Relaxed structures from a DFT study of hexafluoroacetylacetone (enol) adsorbed on α-quartz SiO2(0001) with 9.7 geminal silanols per nm²

They can include metastable forms and reference structures, such as a clean host or a free molecule. Learned potentials proposed many of the starting structures, and made any amorphous part.

A slab (C5F6H30O86Si35), relaxed in r2SCAN+rVV10 with the first 56 atoms held:
162
Lattice="12.8783 0 0 -6.4392 11.153 0 0 0 30" pbc="T T F"
O 4.898 0.035 5
H 0.004 0.703 5.009
O 0.299 1.628 5
H 8.283 2.296 5.009
O 8.578 3.221 5
H 3.683 3.89 5.009
O 3.978 4.815 5
H -0.916 5.483 5.009
O -0.621 6.408 5
H 7.363 7.076 5.009
O 7.658 8.001 5
H 2.764 8.669 5.009
O 3.058 9.595 5
H -1.836 10.263 5.009
H 6.634 0.006 5.192
H 2.035 1.599 5.192
H 10.314 3.192 5.192
H 5.714 4.786 5.192
H 1.115 6.379 5.192
H -3.485 7.972 5.192
H 4.794 9.565 5.192
O 7.541 0.274 5.441
O 2.942 1.867 5.441
O -1.658 3.46 5.441
O 6.621 5.053 5.441
O 2.022 6.647 5.441
O -2.578 8.24 5.441
O 5.701 9.833 5.441
Si 4.106 0.968 6.098
Si -0.493 2.562 6.098
Si 7.786 4.155 6.098
Si 3.187 5.748 6.098
Si -1.413 7.341 6.098
Si 6.866 8.935 6.098
Si 2.267 10.528 6.098
O 9.677 0.513 6.697
O 5.077 2.107 6.697
O 0.478 3.7 6.697
O 8.757 5.293 6.697
O 4.157 6.887 6.697
O -0.442 8.48 6.697
O -5.042 10.073 6.697
O -0.869 1.538 7.291
O 7.41 3.131 7.291
O 2.81 4.724 7.291
O -1.789 6.317 7.291
O 6.49 7.911 7.291
O 1.891 9.504 7.291
O -2.709 11.097 7.291
Si 10.744 0.739 7.89
Si 6.144 2.333 7.89
Si 1.545 3.926 7.89
Si -3.054 5.519 7.89
Si 5.224 7.113 7.89
Si 0.625 8.706 7.89
Si -3.974 10.299 7.89
O 6.609 0.913 8.486
O 2.024 2.51 8.49
O 10.323 4.097 8.46
O 5.691 5.694 8.494
O 1.102 7.297 8.51
O -3.508 8.875 8.482
O 4.771 10.468 8.477
O 10.058 1.569 9.09
O 5.466 3.166 9.098
O 0.865 4.765 9.091
O 9.148 6.344 9.099
O 4.538 7.944 9.093
O -0.062 9.552 9.092
O -4.64 11.14 9.099
Si 1.756 1.48 9.706
Si 10.021 3.071 9.669
Si 5.414 4.659 9.705
Si 0.829 6.252 9.714
Si -3.776 7.842 9.695
Si 4.496 9.439 9.69
Si -0.095 11.043 9.708
O 8.555 3.312 10.293
O 4.914 0.125 10.424
O 0.295 1.686 10.368
O 3.96 4.854 10.378
O -0.63 6.457 10.378
O 7.64 8.034 10.355
O 3.048 9.644 10.375
O 7.5 0.133 10.812
O 2.892 1.728 10.833
O -1.742 3.288 10.815
O 6.546 4.892 10.838
O -2.634 8.084 10.813
O 5.643 9.68 10.801
O 1.963 6.464 10.85
Si 7.872 4.211 11.446
Si 4.185 1.06 11.53
Si -0.431 2.623 11.469
Si 3.253 5.76 11.518
Si -1.34 7.398 11.486
Si 6.938 8.988 11.456
Si 2.349 10.593 11.482
O -4.855 10.081 11.93
O 9.866 0.526 11.988
O 0.61 3.745 11.962
O 8.928 5.313 11.964
O 4.326 6.845 12.041
O -0.262 8.486 11.99
O 5.227 2.155 12.091
O 7.493 3.31 12.727
O 3.697 0.218 12.823
O -0.856 1.788 12.789
O 2.798 4.896 12.806
O -1.801 6.573 12.796
O 6.483 8.181 12.778
O 1.887 9.777 12.798
Si -3.968 10.407 13.247
Si 10.78 0.877 13.279
Si 6.237 2.484 13.32
Si 1.484 4.083 13.286
Si -3.055 5.667 13.27
Si 5.258 7.258 13.301
Si 0.645 8.859 13.282
O -3.196 9.153 13.911
O 6.908 1.202 14.041
O -2.314 4.416 13.982
O 6.043 6.055 14.038
O 1.39 7.63 14.017
O 5.091 10.775 13.978
H 6.506 0.313 14.143
H 1.624 1.9 14.079
O 1.995 2.799 14.115
H 10.159 3.548 14.174
O 0.59 5.092 14.217
H 5.691 5.157 14.231
H 0.987 6.745 14.166
H -3.613 8.3 14.15
H 4.682 9.905 14.171
H -5.912 11.013 14.201
O 1.482 0.066 14.272
H 8.911 1.551 14.31
O 9.863 1.756 14.309
H -0.36 4.884 14.261
H 7.938 6.374 14.271
O 8.898 6.557 14.279
H 3.379 7.975 14.294
O 4.333 8.172 14.297
H -1.251 9.556 14.253
O -0.298 9.763 14.273
O 5.518 3.487 14.38
H 4.982 3.114 15.107
F 3.211 4.689 16.011
O 4.162 2.178 16.329
H 4.126 0.58 16.382
F -4.81 9.123 16.487
O -2.843 10.892 16.558
C 3.019 2.44 16.754
C 2.427 0.144 16.961
C 2.672 3.923 16.963
F 1.356 4.136 16.997
C 2.072 1.456 17.119
F 6.643 10.567 17.248
C -4.964 10.161 17.307
H 1.082 1.725 17.449
F 3.186 4.312 18.144
F -4.717 9.74 18.559

A slab (C5F6H30O86Si35), relaxed in r2SCAN+rVV10 with the first 56 atoms held:
162
Lattice="12.8783 0 0 -6.4392 11.153 0 0 0 30" pbc="T T F"
O 4.898 0.035 5
H 0.004 0.703 5.009
O 0.299 1.628 5
H 8.283 2.296 5.009
O 8.578 3.221 5
H 3.683 3.89 5.009
O 3.978 4.815 5
H -0.916 5.483 5.009
O -0.621 6.408 5
H 7.363 7.076 5.009
O 7.658 8.001 5
H 2.764 8.669 5.009
O 3.058 9.595 5
H -1.836 10.263 5.009
H 6.634 0.006 5.192
H 2.035 1.599 5.192
H 10.314 3.192 5.192
H 5.714 4.786 5.192
H 1.115 6.379 5.192
H -3.485 7.972 5.192
H 4.794 9.565 5.192
O 7.541 0.274 5.441
O 2.942 1.867 5.441
O -1.658 3.46 5.441
O 6.621 5.053 5.441
O 2.022 6.647 5.441
O -2.578 8.24 5.441
O 5.701 9.833 5.441
Si 4.106 0.968 6.098
Si -0.493 2.562 6.098
Si 7.786 4.155 6.098
Si 3.187 5.748 6.098
Si -1.413 7.341 6.098
Si 6.866 8.935 6.098
Si 2.267 10.528 6.098
O 9.677 0.513 6.697
O 5.077 2.107 6.697
O 0.478 3.7 6.697
O 8.757 5.293 6.697
O 4.157 6.887 6.697
O -0.442 8.48 6.697
O -5.042 10.073 6.697
O -0.869 1.538 7.291
O 7.41 3.131 7.291
O 2.81 4.724 7.291
O -1.789 6.317 7.291
O 6.49 7.911 7.291
O 1.891 9.504 7.291
O -2.709 11.097 7.291
Si 10.744 0.739 7.89
Si 6.144 2.333 7.89
Si 1.545 3.926 7.89
Si -3.054 5.519 7.89
Si 5.224 7.113 7.89
Si 0.625 8.706 7.89
Si -3.974 10.299 7.89
O 6.619 0.914 8.485
O 2.018 2.506 8.484
O 10.302 4.1 8.483
O 5.696 5.693 8.487
O 1.092 7.285 8.488
O -3.499 8.879 8.484
O 4.776 10.472 8.486
O 10.068 1.575 9.096
O 5.466 3.167 9.095
O 0.863 4.759 9.094
O 9.145 6.353 9.095
O 4.546 7.948 9.095
O -0.052 9.543 9.095
O -4.653 11.133 9.095
Si 1.746 1.475 9.697
Si 10.03 3.069 9.697
Si 5.424 4.661 9.699
Si 0.821 6.252 9.7
Si -3.772 7.849 9.697
Si 4.507 9.442 9.701
Si -0.089 11.037 9.7
O 4.898 0.095 10.377
O 0.293 1.685 10.37
O 8.575 3.281 10.365
O 3.969 4.865 10.37
O -0.631 6.456 10.379
O 7.655 8.061 10.371
O 3.056 9.649 10.381
O 7.493 0.122 10.818
O 2.886 1.71 10.819
O -1.71 3.306 10.821
O 6.565 4.897 10.821
O 1.964 6.488 10.819
O -2.631 8.084 10.819
O 5.651 9.681 10.818
Si 4.187 1.035 11.485
Si -0.41 2.624 11.484
Si 7.866 4.214 11.479
Si 3.263 5.806 11.481
Si -1.336 7.4 11.488
Si 6.947 8.997 11.484
Si 2.348 10.591 11.491
O 9.858 0.53 12
O 5.246 2.139 11.99
O 0.662 3.717 11.989
O 8.932 5.31 11.991
O 4.335 6.901 11.978
O -0.264 8.492 11.99
O -4.864 10.089 11.999
O 3.742 0.201 12.796
O -0.856 1.794 12.796
O 7.424 3.376 12.788
O 2.82 4.981 12.798
O -1.791 6.575 12.803
O 6.495 8.155 12.787
O 1.891 9.762 12.8
Si 10.777 0.887 13.288
Si 6.173 2.476 13.277
Si 1.572 4.073 13.285
Si -3.038 5.665 13.286
Si 5.234 7.27 13.275
Si 0.645 8.852 13.285
Si -3.947 10.453 13.287
O 6.896 1.211 13.973
O 2.313 2.827 13.999
O -2.297 4.422 14.009
O 5.954 6.022 14.017
O 1.391 7.603 13.994
O -3.203 9.201 13.995
O 5.081 10.792 13.999
H 5.559 5.134 14.148
H 6.479 0.349 14.17
H 1.905 1.957 14.189
H 10.177 3.551 14.199
H 7.947 6.373 14.242
H 0.985 6.733 14.181
H -3.628 8.347 14.201
H 4.671 9.925 14.193
O 1.578 0.206 14.295
H 8.911 1.6 14.314
O 9.864 1.79 14.301
H 4.32 3.187 14.331
O 5.271 3.393 14.294
H -0.307 4.777 14.283
O 0.646 4.974 14.29
O 8.903 6.552 14.297
H 3.351 7.98 14.261
O 4.305 8.177 14.267
H -1.238 9.544 14.286
O -0.284 9.74 14.296
H -5.811 11.146 14.319
F 6.969 8.835 15.642
F 7.931 3.392 15.829
H 8.305 5.875 16.936
C 7.235 8.41 16.898
F 6.462 2.315 17.016
C 7.249 3.376 16.999
F -4.319 8.316 17.023
C 7.237 5.894 17.084
C 6.555 7.072 17.12
C 6.469 4.694 17.153
O 5.245 4.654 17.308
H 4.925 6.226 17.334
O 5.262 7.177 17.271
F 6.788 9.335 17.744
F 8.156 3.258 17.983

A slab (C5F6H30O86Si35), relaxed in r2SCAN+rVV10 with the first 56 atoms held:
162
Lattice="12.8783 0 0 -6.4392 11.153 0 0 0 30" pbc="T T F"
O 4.898 0.035 5
H 0.004 0.703 5.009
O 0.299 1.628 5
H 8.283 2.296 5.009
O 8.578 3.221 5
H 3.683 3.89 5.009
O 3.978 4.815 5
H -0.916 5.483 5.009
O -0.621 6.408 5
H 7.363 7.076 5.009
O 7.658 8.001 5
H 2.764 8.669 5.009
O 3.058 9.595 5
H -1.836 10.263 5.009
H 6.634 0.006 5.192
H 2.035 1.599 5.192
H 10.314 3.192 5.192
H 5.714 4.786 5.192
H 1.115 6.379 5.192
H -3.485 7.972 5.192
H 4.794 9.565 5.192
O 7.541 0.274 5.441
O 2.942 1.867 5.441
O -1.658 3.46 5.441
O 6.621 5.053 5.441
O 2.022 6.647 5.441
O -2.578 8.24 5.441
O 5.701 9.833 5.441
Si 4.106 0.968 6.098
Si -0.493 2.562 6.098
Si 7.786 4.155 6.098
Si 3.187 5.748 6.098
Si -1.413 7.341 6.098
Si 6.866 8.935 6.098
Si 2.267 10.528 6.098
O 9.677 0.513 6.697
O 5.077 2.107 6.697
O 0.478 3.7 6.697
O 8.757 5.293 6.697
O 4.157 6.887 6.697
O -0.442 8.48 6.697
O -5.042 10.073 6.697
O -0.869 1.538 7.291
O 7.41 3.131 7.291
O 2.81 4.724 7.291
O -1.789 6.317 7.291
O 6.49 7.911 7.291
O 1.891 9.504 7.291
O -2.709 11.097 7.291
Si 10.744 0.739 7.89
Si 6.144 2.333 7.89
Si 1.545 3.926 7.89
Si -3.054 5.519 7.89
Si 5.224 7.113 7.89
Si 0.625 8.706 7.89
Si -3.974 10.299 7.89
O 6.609 0.913 8.486
O 2.024 2.51 8.49
O 10.324 4.097 8.46
O 5.691 5.694 8.494
O 1.102 7.297 8.509
O -3.508 8.875 8.482
O 4.77 10.468 8.477
O 10.058 1.569 9.09
O 5.466 3.166 9.098
O 0.865 4.765 9.091
O 9.148 6.344 9.099
O 4.538 7.944 9.093
O -0.062 9.552 9.092
O -4.64 11.14 9.099
Si 1.757 1.48 9.706
Si 10.021 3.071 9.668
Si 5.414 4.659 9.705
Si 0.829 6.252 9.714
Si -3.776 7.842 9.695
Si 4.496 9.439 9.69
Si -0.095 11.043 9.708
O 8.555 3.313 10.291
O 4.914 0.125 10.425
O 0.296 1.686 10.368
O 3.96 4.854 10.378
O -0.63 6.457 10.378
O 7.64 8.034 10.355
O 3.048 9.644 10.375
O 7.5 0.132 10.812
O 2.893 1.728 10.833
O -1.742 3.288 10.815
O 6.546 4.892 10.838
O 1.963 6.465 10.85
O -2.634 8.084 10.813
O 5.643 9.681 10.8
Si 7.872 4.211 11.445
Si 4.185 1.06 11.53
Si -0.431 2.623 11.469
Si 3.253 5.761 11.517
Si -1.34 7.398 11.486
Si 6.938 8.988 11.456
Si 2.349 10.593 11.482
O -4.854 10.081 11.929
O 9.866 0.526 11.988
O 0.609 3.746 11.961
O 8.928 5.313 11.964
O 4.327 6.845 12.041
O -0.262 8.486 11.99
O 5.227 2.155 12.091
O 7.494 3.308 12.726
O 3.697 0.218 12.823
O -0.856 1.788 12.789
O 2.798 4.897 12.806
O -1.801 6.573 12.796
O 6.483 8.182 12.778
O 1.887 9.776 12.798
Si -3.968 10.407 13.247
Si 10.78 0.877 13.279
Si 6.238 2.484 13.32
Si 1.484 4.083 13.286
Si -3.055 5.666 13.27
Si 5.259 7.258 13.3
Si 0.645 8.858 13.282
O -3.196 9.153 13.911
O 6.909 1.201 14.041
O -2.314 4.415 13.982
O 6.043 6.055 14.037
O 1.39 7.629 14.017
O 5.092 10.774 13.977
H 6.506 0.313 14.143
H 1.624 1.901 14.079
O 1.998 2.799 14.112
H 10.159 3.548 14.174
O 0.59 5.09 14.218
H 5.692 5.156 14.23
H 0.987 6.745 14.166
H -3.613 8.3 14.15
H 4.683 9.905 14.171
H -5.913 11.013 14.201
O 1.481 0.066 14.271
H 8.911 1.55 14.311
O 9.863 1.755 14.309
H -0.36 4.883 14.26
H 7.938 6.374 14.271
O 8.898 6.557 14.279
H 3.38 7.974 14.294
O 4.333 8.172 14.297
H -1.25 9.556 14.254
O -0.298 9.762 14.273
O 5.521 3.487 14.379
H 4.988 3.115 15.109
F 3.216 4.697 16
O 4.167 2.186 16.333
H 4.124 0.589 16.383
F -4.81 9.132 16.49
O -2.849 10.903 16.555
C 3.023 2.452 16.752
C 2.42 0.159 16.953
C 2.682 3.937 16.96
F 1.368 4.154 17.004
C 2.071 1.472 17.112
F 6.631 10.588 17.208
C -4.978 10.18 17.294
H 1.08 1.745 17.437
F 3.207 4.33 18.134
F -4.755 9.774 18.556

A slab (C5F6H30O86Si35), relaxed in r2SCAN+rVV10 with the first 56 atoms held:
162
Lattice="12.8783 0 0 -6.4392 11.153 0 0 0 30" pbc="T T F"
O 4.898 0.035 5
H 0.004 0.703 5.009
O 0.299 1.628 5
H 8.283 2.296 5.009
O 8.578 3.221 5
H 3.683 3.89 5.009
O 3.978 4.815 5
H -0.916 5.483 5.009
O -0.621 6.408 5
H 7.363 7.076 5.009
O 7.658 8.001 5
H 2.764 8.669 5.009
O 3.058 9.595 5
H -1.836 10.263 5.009
H 6.634 0.006 5.192
H 2.035 1.599 5.192
H 10.314 3.192 5.192
H 5.714 4.786 5.192
H 1.115 6.379 5.192
H -3.485 7.972 5.192
H 4.794 9.565 5.192
O 7.541 0.274 5.441
O 2.942 1.867 5.441
O -1.658 3.46 5.441
O 6.621 5.053 5.441
O 2.022 6.647 5.441
O -2.578 8.24 5.441
O 5.701 9.833 5.441
Si 4.106 0.968 6.098
Si -0.493 2.562 6.098
Si 7.786 4.155 6.098
Si 3.187 5.748 6.098
Si -1.413 7.341 6.098
Si 6.866 8.935 6.098
Si 2.267 10.528 6.098
O 9.677 0.513 6.697
O 5.077 2.107 6.697
O 0.478 3.7 6.697
O 8.757 5.293 6.697
O 4.157 6.887 6.697
O -0.442 8.48 6.697
O -5.042 10.073 6.697
O -0.869 1.538 7.291
O 7.41 3.131 7.291
O 2.81 4.724 7.291
O -1.789 6.317 7.291
O 6.49 7.911 7.291
O 1.891 9.504 7.291
O -2.709 11.097 7.291
Si 10.744 0.739 7.89
Si 6.144 2.333 7.89
Si 1.545 3.926 7.89
Si -3.054 5.519 7.89
Si 5.224 7.113 7.89
Si 0.625 8.706 7.89
Si -3.974 10.299 7.89
O 6.62 0.914 8.485
O 2.017 2.505 8.481
O 10.296 4.099 8.486
O 5.697 5.692 8.482
O 1.097 7.286 8.485
O -3.502 8.879 8.486
O 4.775 10.473 8.489
O 10.066 1.575 9.095
O 5.466 3.168 9.095
O 0.869 4.76 9.097
O 9.145 6.354 9.095
O 4.548 7.947 9.097
O -0.053 9.541 9.095
O -4.655 11.133 9.094
Si 1.745 1.475 9.695
Si 10.027 3.068 9.7
Si 5.429 4.663 9.698
Si 0.829 6.255 9.7
Si -3.772 7.848 9.7
Si 4.511 9.441 9.704
Si -0.091 11.036 9.698
O 4.896 0.094 10.372
O 0.293 1.686 10.37
O 8.576 3.276 10.38
O 3.979 4.873 10.376
O -0.622 6.461 10.377
O 7.656 8.055 10.379
O 3.058 9.643 10.384
O 7.491 0.115 10.819
O 2.887 1.714 10.813
O -1.709 3.307 10.819
O 6.574 4.904 10.814
O 1.973 6.495 10.817
O -2.627 8.084 10.816
O 5.656 9.68 10.82
Si 4.186 1.036 11.478
Si -0.409 2.627 11.483
Si 7.87 4.223 11.485
Si 3.271 5.816 11.484
Si -1.331 7.403 11.485
Si 6.955 9.001 11.489
Si 2.349 10.587 11.489
O 9.858 0.528 11.991
O 5.252 2.142 11.972
O 0.661 3.722 11.987
O 8.941 5.315 11.991
O 4.339 6.912 11.989
O -0.261 8.5 11.987
O -4.85 10.091 11.991
O 3.747 0.209 12.793
O -0.857 1.796 12.795
O 7.411 3.4 12.8
O 2.822 4.988 12.797
O -1.777 6.577 12.8
O 6.5 8.173 12.802
O 1.892 9.764 12.805
Si 10.772 0.892 13.281
Si 6.159 2.491 13.268
Si 1.578 4.072 13.279
Si -3.026 5.671 13.286
Si 5.249 7.269 13.284
Si 0.645 8.852 13.285
Si -3.938 10.455 13.288
O 6.894 1.231 13.973
O 2.334 2.819 13.968
O -2.286 4.421 13.998
O 5.986 6.015 13.995
O 1.383 7.605 14.001
O -3.189 9.201 13.983
O 5.067 10.797 14
H 6.47 0.361 14.106
H 1.925 1.959 14.195
H 10.185 3.551 14.181
H 5.571 5.152 14.189
H 0.978 6.734 14.189
H -3.604 8.339 14.185
H 4.658 9.93 14.192
O 1.566 0.193 14.287
H 8.899 1.59 14.289
O 9.848 1.802 14.278
H 4.277 3.191 14.262
O 5.235 3.37 14.294
H -0.299 4.762 14.292
O 0.655 4.958 14.299
H 7.974 6.376 14.284
O 8.928 6.567 14.295
H 3.373 7.968 14.295
O 4.326 8.166 14.294
H -1.251 9.572 14.266
O -0.29 9.745 14.292
H -5.827 11.15 14.274
O 4.703 0.407 16.139
H -0.114 10.894 16.257
F 2.448 1.649 16.737
O 0.762 11.029 16.706
F 3.676 3.435 16.842
C 4.8 1.341 16.932
F 9.388 1.483 17.237
C 3.541 2.17 17.276
C 7.114 0.954 17.445
C 6.003 1.72 17.606
C 8.426 1.264 18.142
H 6.025 2.578 18.26
F 3.376 2.218 18.611
F 8.804 0.235 18.908
F 8.325 2.349 18.916

The free adsorbate (C5F6H2O2), relaxed in r2SCAN+rVV10:
15
C5F6H2O2
O 1.81 0.806 -0.566
C 0.65 1.081 -0.235
C -0.346 0.109 0.071
C 0.024 -1.203 -0.004
O 1.216 -1.613 -0.338
C -0.928 -2.346 0.301
F -2.145 -1.894 0.619
F -0.469 -3.073 1.326
F -1.043 -3.152 -0.761
C 0.289 2.573 -0.104
F 0.666 3.015 1.107
F 0.909 3.3 -1.028
F -1.033 2.774 -0.222
H -1.348 0.389 0.346
H 1.748 -0.765 -0.512
